Relaxed surfaces of Hf2B3 (Cmcm)

Miller indices refer to the conventional cell with roughly a = 3.5 Å, b = 20.0 Å, c = 3.2 Å. A slab's termination, or an adsorbate's site, needn't be the most stable one. Unless it was free, the lattice is the bulk crystal's, which may come from another functional.

A (010) slab (12 B and 8 Hf atoms), relaxed in r2SCAN+rVV10:
20
Lattice="3.1637 0 0 0 3.4713 0 0 0 33.1557" pbc="T T F"
Hf 0.791 0 7.561
B 2.373 1.736 8.377
B 0.791 1.736 9.286
Hf 2.373 0 10.204
B 0.791 1.736 11.122
B 2.373 1.736 12.023
Hf 0.791 0 12.921
B 2.373 1.736 13.842
B 0.791 1.736 14.782
Hf 2.373 0 15.631
Hf 0.791 1.736 17.525
B 2.373 0 18.374
B 0.791 0 19.313
Hf 2.373 1.736 20.235
B 0.791 0 21.133
B 2.373 0 22.034
Hf 0.791 1.736 22.952
B 2.373 0 23.87
B 0.791 0 24.779
Hf 2.373 1.736 25.595
